Relaxed point defects in Sc5Bi4Te (I4/m)

Each is one defect in a periodic cell, named by the atoms that it adds and removes. Nearby atoms may have rearranged, and its site needn't be the most stable one. Unless it was free, the lattice is the bulk crystal's, which may come from another functional.

One Te vacancy (Bi20Sc25Te4), relaxed in r2SCAN+rVV10:
49
Lattice="0 9.4211 0 4.7105 -4.7105 14.8952 18.8421 0 29.7904" pbc="T T T"
Bi 1.874 3.774 2.979
Sc 0.956 6.593 2.979
Bi 2.808 0.944 5.941
Sc 3.757 7.556 5.959
Sc 2.844 0.951 8.938
Sc 4.711 4.711 8.937
Bi 3.766 7.532 8.936
Sc 5.661 1.867 11.915
Te 4.711 4.711 11.936
Bi 6.6 8.477 11.917
Sc 6.576 -0.953 14.894
Te 9.421 0 14.896
Bi 5.655 1.902 14.912
Sc 8.468 2.845 14.894
Sc 4.711 4.711 14.876
Bi 7.519 5.655 14.912
Sc 7.538 -3.754 17.874
Sc 9.421 0 17.874
Bi 8.485 2.836 17.874
Sc 11.304 3.754 17.874
Bi 10.357 6.585 17.874
Bi 11.323 3.766 20.837
Te 9.421 0 20.852
Sc 12.266 0.953 20.854
Sc 10.375 6.576 20.854
Bi 10.365 -2.821 23.831
Sc 13.181 -1.867 23.833
Bi 12.242 0.944 23.831
Sc 11.288 3.76 23.833
Te 14.132 4.711 23.812
Bi 13.187 -1.89 26.812
Sc 15.998 -0.951 26.811
Sc 12.265 0.951 26.811
Bi 15.076 1.89 26.812
Sc 14.132 4.711 26.811
Bi 16.953 5.655 26.812
Bi 16.034 -0.944 29.807
Sc 15.085 1.865 29.79
Bi 17.898 2.808 29.807
Sc 16.977 5.664 29.79
Sc 17.886 2.828 32.769
Bi 16.968 5.647 32.769
Bi 19.786 -2.808 35.732
Bi 17.898 2.808 35.732
Sc 20.708 3.757 35.749
Sc 18.842 0 35.768
Sc 19.793 -2.844 38.728
Bi 20.732 3.766 38.726
Sc 22.602 -1.867 41.706
